Relaxed point defects in W2Te2SSe (P21/c)

Each is one defect in a periodic cell, named by the atoms that it adds and removes. Nearby atoms may have rearranged, and its site needn't be the most stable one. Unless it was free, the lattice is the bulk crystal's, which may come from another functional.

W in place of one Te atom (S16Se16Te31W33, charge -1, atomic moments summing to 2.5 μB), loosely relaxed in r2SCAN+rVV10:
96
Lattice="-6.7623 11.6135 -0.0109 -6.7623 -11.6135 -0.0109 -3.3673 0 13.8159" pbc="T T T"
Te -3.4 -4.59 1.494
Te -10.17 1.13 1.519
Te -6.759 -10.443 1.597
Te -10.165 -4.666 1.562
Te -6.751 -4.666 1.622
Te -6.768 1.168 1.612
Te -3.392 1.177 1.552
Te -6.766 6.999 1.555
Se -8.466 4.063 1.738
Se -8.449 -7.553 1.924
Se -8.462 -1.775 1.889
Se -1.702 -1.719 1.872
S -5.055 -7.576 2.022
S -11.846 -1.771 2.017
S -5.072 -1.742 2.025
S -5.057 4.034 2.016
W -6.788 4.978 3.416
W -10.108 5.058 3.411
W -8.508 7.951 3.445
W -8.488 -9.522 3.495
W -10.21 -6.579 3.491
W -6.683 -6.625 3.499
W -11.83 -3.676 3.473
W -8.497 -3.721 3.493
W -5.041 -3.651 3.476
W -13.5 -0.798 3.464
W -10.194 -0.793 3.462
W -6.737 -0.818 3.476
W -3.422 -0.75 3.479
W -11.808 2.12 3.468
W -5.027 2.14 3.494
W -8.538 2.226 3.49
S -10.18 -4.668 4.932
S -10.152 1.141 4.907
S -3.394 1.146 4.95
S -10.129 6.95 4.889
Se -6.84 6.916 5.038
Se -6.745 -4.666 5.076
Se -13.52 1.148 5.071
Se -6.809 1.186 5.052
W -8.469 4.094 5.146
Te -8.477 9.883 5.349
Te -8.462 -7.545 5.365
Te -11.849 -1.756 5.403
Te -8.478 -1.742 5.356
Te -5.071 -1.732 5.414
Te -11.66 4.039 5.412
Te -5.193 4.054 5.429
Te -11.824 -4.075 8.409
Te -5.057 -4.071 8.416
Te -11.823 1.738 8.405
Te -5.06 1.737 8.413
Te -8.422 -9.877 8.461
Te -8.423 -4.068 8.462
Te -8.421 1.76 8.454
Te -8.417 7.545 8.466
Se -10.13 -6.957 8.75
Se -10.104 4.657 8.749
Se -3.363 -1.151 8.763
Se -10.128 -1.149 8.753
S -6.733 -6.954 8.896
S -13.497 -1.149 8.891
S -6.736 -1.15 8.901
S -6.743 4.658 8.902
W -8.402 -7.911 10.34
W -10.159 -5.006 10.346
W -6.714 -5.045 10.348
W -11.85 -2.146 10.338
W -8.403 -2.103 10.346
W -5.086 -2.145 10.348
W -13.476 0.76 10.341
W -10.157 0.808 10.343
W -6.714 0.763 10.346
W -11.843 3.666 10.332
W -5.091 3.662 10.347
W -10.155 6.609 10.345
W -8.401 9.512 10.348
W -3.397 0.802 10.354
W -8.396 3.705 10.359
W -6.714 6.563 10.357
S -11.823 -4.053 11.793
S -11.824 1.759 11.786
S -5.065 1.753 11.798
S -11.825 7.561 11.786
Se -8.434 -4.054 11.941
Se -8.431 1.748 11.944
Se -15.196 1.754 11.929
Se -8.432 7.561 11.944
Te -10.141 -6.977 12.224
Te -10.143 -1.16 12.226
Te -10.14 4.645 12.228
Te -10.142 10.449 12.229
Te -13.499 -1.164 12.275
Te -6.738 -1.162 12.283
Te -13.501 4.643 12.264
Te -6.731 4.642 12.294

One Te vacancy (S32Se32Te63W64, charge -2), relaxed in r2SCAN+rVV10:
191
Lattice="-10.1572 0 -13.8378 -13.5245 11.6135 -0.0218 13.5245 11.6135 0.0218" pbc="T T T"
Te -10.155 1.173 -12.26
Te -3.374 6.945 -12.264
Te -13.548 6.996 -12.282
Te -6.804 6.965 -12.338
Te -20.292 12.822 -12.329
Te -13.538 12.783 -12.321
Te -6.782 12.795 -12.286
Te -0.03 12.793 -12.269
Te -13.55 18.599 -12.294
Te -6.784 18.621 -12.273
Se -5.088 4.13 -12.187
Te -16.907 7.01 -12.234
Te -10.145 6.981 -12.238
Te -16.944 12.846 -12.238
Te -10.14 12.794 -12.236
Te -3.383 12.793 -12.226
Te -10.149 18.607 -12.226
Se -18.614 9.911 -11.955
Se -5.087 9.856 -11.963
Se -11.841 4.075 -11.944
S -8.478 4.078 -11.903
Se -11.843 9.871 -11.945
Se 1.663 9.872 -11.926
S -15.186 15.683 -11.901
Se -11.855 15.687 -11.948
Se -5.086 15.694 -11.935
S -15.225 9.896 -11.815
S -8.453 9.865 -11.815
S -1.705 9.858 -11.8
S -8.46 15.689 -11.794
S -1.691 15.69 -11.781
S -8.457 21.504 -11.802
W -6.776 4.918 -10.506
W -3.388 4.851 -10.499
W -8.443 2.201 -10.41
W -5.19 2.385 -10.433
W -10.077 5.007 -10.365
W -11.875 7.918 -10.351
W -8.433 7.947 -10.375
W -5.13 7.878 -10.401
W -1.688 7.943 -10.357
W -15.195 7.991 -10.353
W -10.11 10.822 -10.361
W -3.37 10.812 -10.358
W -16.89 10.861 -10.376
W -13.568 10.88 -10.367
W -6.8 10.856 -10.368
W -11.886 13.722 -10.365
W -15.157 13.814 -10.41
W -8.43 13.77 -10.35
W -10.133 16.638 -10.351
W -13.603 16.667 -10.373
W -11.89 19.536 -10.352
W -6.811 22.52 -10.36
W 3.395 10.836 -10.341
W -0.064 10.861 -10.343
W -5.118 13.731 -10.35
W 1.646 13.727 -10.342
W -1.678 13.771 -10.338
W -3.359 16.647 -10.341
W -6.808 16.687 -10.348
W -0.036 16.682 -10.333
W -8.44 19.596 -10.344
W -5.121 19.567 -10.339
S -6.75 1.285 -8.953
S -6.752 6.831 -9.004
Se -3.459 6.803 -8.855
S -13.546 6.981 -8.905
S -0.048 6.96 -8.897
S -13.558 12.791 -8.922
S -6.779 12.763 -8.909
S -0.026 12.774 -8.896
Se -17.002 12.938 -8.864
S -6.786 18.603 -8.899
Se -10.129 6.956 -8.77
Se -10.153 12.775 -8.77
Se -3.4 12.763 -8.759
Se 3.393 12.802 -8.765
Se -10.161 18.592 -8.759
Se -3.393 18.607 -8.751
Te -8.292 4.064 -8.451
Te -5.1 9.828 -8.5
Te -11.854 9.895 -8.484
Te 1.655 9.9 -8.46
Te -11.9 15.693 -8.49
Te -5.097 15.701 -8.471
Te 1.709 15.696 -8.466
Te -5.099 21.561 -8.473
Te -1.83 4.063 -8.435
Te -15.231 9.941 -8.43
Te -8.439 9.862 -8.435
Te -1.723 9.854 -8.418
Te 5.067 9.927 -8.404
Te -8.464 15.698 -8.422
Te -1.689 15.7 -8.41
Te -11.822 7.507 -5.355
Te -8.46 7.503 -5.4
Te -1.708 7.502 -5.395
Te -15.231 13.313 -5.418
Te -11.827 13.311 -5.359
Te -8.465 13.313 -5.402
Te -1.701 13.312 -5.388
Te 5.064 13.316 -5.382
Te -8.463 19.123 -5.405
Te -1.698 19.123 -5.391
Te -5.061 1.708 -5.345
Te -5.061 7.502 -5.346
Te 1.698 7.508 -5.339
Te -5.064 13.312 -5.346
Te 1.702 13.314 -5.335
Te -5.06 19.124 -5.348
Se -6.756 4.616 -5.061
Se -0.011 4.616 -5.055
Se -13.528 10.424 -5.067
Se -6.766 10.424 -5.058
Se -6.766 16.232 -5.062
Se -0.006 10.424 -5.049
Se 6.76 10.427 -5.034
Se -0.001 16.232 -5.047
S -3.38 4.617 -4.906
S -10.136 10.425 -4.916
S -3.376 10.424 -4.908
S 3.388 10.426 -4.896
S -10.14 16.232 -4.927
S -3.372 16.233 -4.909
S 3.391 16.232 -4.897
S -3.374 22.04 -4.904
W -3.353 0.723 -3.457
W -1.726 3.624 -3.463
W -5.041 3.665 -3.455
W 1.715 3.666 -3.46
W -10.114 6.527 -3.467
W -3.354 6.526 -3.456
W 3.406 6.528 -3.454
W -6.794 6.564 -3.462
W -0.038 6.568 -3.46
W -8.484 9.432 -3.469
W -1.725 9.429 -3.462
W -11.803 9.471 -3.471
W -5.043 9.471 -3.463
W 1.719 9.472 -3.454
W -10.118 12.336 -3.468
W -3.355 12.334 -3.457
W -13.564 12.376 -3.476
W -6.797 12.375 -3.464
W -0.034 12.374 -3.453
W -8.488 15.242 -3.475
W -1.722 15.239 -3.46
W 5.044 15.24 -3.45
W -5.04 15.279 -3.467
W 1.724 15.279 -3.452
W -3.35 18.144 -3.46
W -6.796 18.184 -3.47
W -0.034 18.183 -3.452
W -1.722 21.044 -3.458
W 5.039 9.433 -3.449
W 8.484 9.472 -3.44
W 3.411 12.337 -3.447
W 6.728 12.378 -3.441
S -1.703 1.716 -2.008
S -8.463 7.521 -2.021
S -1.701 7.52 -2.011
S 5.059 7.519 -2.005
S -8.465 13.332 -2.023
S -1.702 13.328 -2.011
S 5.061 13.33 -1.997
S -1.702 19.134 -2.008
Se -5.072 7.52 -1.868
Se 1.687 7.518 -1.863
Se -11.838 13.33 -1.883
Se -5.073 13.329 -1.869
Se 1.691 13.327 -1.859
Se -5.072 19.132 -1.871
Se 1.691 19.133 -1.856
Se 8.452 13.324 -1.843
Te -0.017 4.604 -1.575
Te -6.776 10.412 -1.579
Te -0.016 10.407 -1.572
Te 6.748 10.409 -1.559
Te -6.774 16.218 -1.59
Te -0.014 16.216 -1.571
Te 6.747 16.217 -1.555
Te -0.014 22.024 -1.57
Te -3.371 4.603 -1.522
Te 3.379 4.605 -1.526
Te -10.136 10.411 -1.535
Te -3.375 10.407 -1.526
Te 3.387 10.409 -1.516
Te 10.15 10.409 -1.503
Te -3.373 16.218 -1.527
Te 3.39 16.216 -1.515

One S vacancy (S31Se32Te64W64, charge -2), loosely relaxed in r2SCAN+rVV10:
191
Lattice="-10.1572 0 -13.8378 -13.5245 11.6135 -0.0218 13.5245 11.6135 0.0218" pbc="T T T"
Te -10.071 6.941 -12.271
Te -16.895 6.982 -12.286
Te -13.514 6.973 -12.339
Te -6.848 6.951 -12.326
Te -3.418 6.975 -12.267
Te -16.939 12.805 -12.277
Te -13.554 12.785 -12.33
Te -10.145 12.789 -12.27
Te -6.784 12.789 -12.312
Te -3.376 12.786 -12.261
Te 0.011 12.807 -12.296
Te -20.369 12.866 -12.3
Te -13.562 18.596 -12.332
Te -10.15 18.598 -12.273
Te -6.78 18.6 -12.321
Te -10.088 1.253 -12.222
Se -18.617 9.891 -11.997
Se -11.833 9.859 -11.987
Se -5.104 9.862 -11.972
Se 1.678 9.89 -11.964
Se -11.859 15.676 -11.989
Se -5.081 15.677 -11.978
Se -11.736 4.085 -11.914
Se -5.22 4.088 -11.881
S -15.217 9.872 -11.85
S -15.244 15.666 -11.855
S -8.457 9.866 -11.826
S -1.7 9.873 -11.829
S -8.459 15.678 -11.836
S -1.676 15.667 -11.835
S -8.461 21.49 -11.83
W -9.908 5.032 -10.358
W -3.368 5.024 -10.384
W -11.861 7.911 -10.391
W -5.143 7.914 -10.374
W -15.179 7.956 -10.406
W -8.42 7.973 -10.352
W -1.692 7.959 -10.383
W -16.881 10.833 -10.404
W -10.12 10.828 -10.388
W -3.369 10.821 -10.384
W 3.402 10.826 -10.357
W -13.561 10.859 -10.403
W -6.814 10.869 -10.38
W -0.05 10.87 -10.377
W -18.671 13.683 -10.371
W -11.886 13.726 -10.395
W -5.115 13.728 -10.381
W -15.208 13.758 -10.398
W -8.436 13.771 -10.382
W -1.664 13.761 -10.376
W -10.131 16.63 -10.395
W -3.347 16.623 -10.388
W -13.586 16.663 -10.406
W -6.803 16.672 -10.391
W -0.042 16.675 -10.381
W -11.89 19.536 -10.4
W -5.11 19.537 -10.389
W -8.437 19.573 -10.387
W -6.815 22.478 -10.376
W -8.432 2.171 -10.26
W -7.033 5.13 -10.34
W 1.67 13.709 -10.341
S -13.529 6.961 -8.955
S -13.551 12.77 -8.951
S -6.795 1.131 -8.886
S -6.783 6.964 -8.89
S -0.038 6.963 -8.94
S -6.783 12.78 -8.934
S -0.018 12.774 -8.913
S -6.779 18.583 -8.945
Se -10.15 6.949 -8.782
Se -3.413 6.96 -8.793
Se -16.921 12.773 -8.79
Se -10.16 12.78 -8.796
Se -3.389 12.773 -8.789
Se -10.163 18.582 -8.806
Se -3.38 18.578 -8.8
Se 3.377 12.754 -8.726
Te -5.176 4.109 -8.53
Te -15.216 9.879 -8.477
Te -11.856 9.876 -8.514
Te -5.103 9.881 -8.501
Te -1.702 9.88 -8.452
Te 1.659 9.88 -8.495
Te -11.877 15.694 -8.519
Te -8.459 15.699 -8.459
Te -5.087 15.696 -8.507
Te 1.734 15.728 -8.515
Te -5.098 21.493 -8.507
Te -1.726 4.076 -8.447
Te -8.46 9.901 -8.436
Te 5.065 9.875 -8.43
Te -1.668 15.69 -8.446
Te -8.457 4.034 -8.321
Te -11.825 7.507 -5.361
Te -8.465 7.508 -5.404
Te -1.704 7.505 -5.394
Te -15.228 13.314 -5.42
Te -11.825 13.312 -5.365
Te -8.464 13.313 -5.406
Te -1.702 13.316 -5.396
Te 5.062 13.311 -5.378
Te -8.465 19.121 -5.405
Te -1.702 19.12 -5.393
Te -5.063 1.704 -5.35
Te -5.06 7.507 -5.349
Te 1.7 7.507 -5.34
Te -5.062 13.314 -5.349
Te 1.702 13.316 -5.34
Te -5.063 19.121 -5.348
Se -6.764 4.618 -5.057
Se -0.007 4.617 -5.056
Se -13.53 10.424 -5.074
Se -6.767 10.424 -5.059
Se -0.005 10.425 -5.05
Se -6.768 16.232 -5.061
Se -0.004 16.231 -5.052
Se 6.757 10.427 -5.039
S -3.376 4.618 -4.909
S -10.138 10.424 -4.92
S -3.375 10.426 -4.909
S 3.387 10.426 -4.9
S -10.137 16.232 -4.925
S -3.376 16.232 -4.91
S 3.387 16.232 -4.895
S -3.376 22.04 -4.91
W -3.354 0.723 -3.459
W -1.724 3.624 -3.464
W -5.04 3.666 -3.46
W 1.719 3.664 -3.462
W -10.115 6.53 -3.468
W -3.353 6.526 -3.457
W -6.799 6.57 -3.464
W -0.035 6.566 -3.457
W -8.488 9.433 -3.469
W -1.724 9.431 -3.461
W -11.806 9.473 -3.476
W -5.042 9.473 -3.464
W 1.72 9.471 -3.454
W -10.116 12.335 -3.472
W -3.354 12.336 -3.46
W -13.562 12.376 -3.481
W -6.799 12.376 -3.465
W -0.034 12.376 -3.456
W -8.488 15.237 -3.474
W -1.725 15.24 -3.462
W -5.044 15.28 -3.464
W 1.719 15.279 -3.453
W -3.354 18.142 -3.459
W -6.8 18.181 -3.464
W -0.036 18.181 -3.455
W -1.725 21.047 -3.462
W 3.409 6.526 -3.449
W 5.037 9.43 -3.449
W 8.481 9.473 -3.443
W 3.409 12.334 -3.447
W 6.727 12.375 -3.44
W 5.039 15.24 -3.448
S -1.702 1.715 -2.012
S -8.465 7.523 -2.019
S -1.7 7.521 -2.011
S 5.057 7.52 -1.999
S -8.467 13.328 -2.022
S -1.702 13.329 -2.012
S 5.059 13.33 -1.997
S -1.702 19.136 -2.011
Se -5.072 7.521 -1.87
Se 1.688 7.518 -1.862
Se -11.837 13.328 -1.887
Se -5.074 13.328 -1.87
Se 1.689 13.327 -1.858
Se -5.074 19.134 -1.871
Se 1.688 19.136 -1.859
Se 8.453 13.327 -1.845
Te -0.014 4.598 -1.574
Te -6.779 10.411 -1.58
Te -0.016 10.41 -1.571
Te 6.745 10.409 -1.558
Te -6.784 16.214 -1.577
Te -0.016 16.216 -1.571
Te 6.747 16.217 -1.557
Te -0.016 22.027 -1.57
Te -3.37 4.6 -1.521
Te 3.382 4.597 -1.516
Te -10.14 10.414 -1.534
Te -3.375 10.41 -1.526
Te 3.385 10.407 -1.514
Te 10.148 10.411 -1.504
Te -3.378 16.216 -1.527
Te 3.387 16.216 -1.513
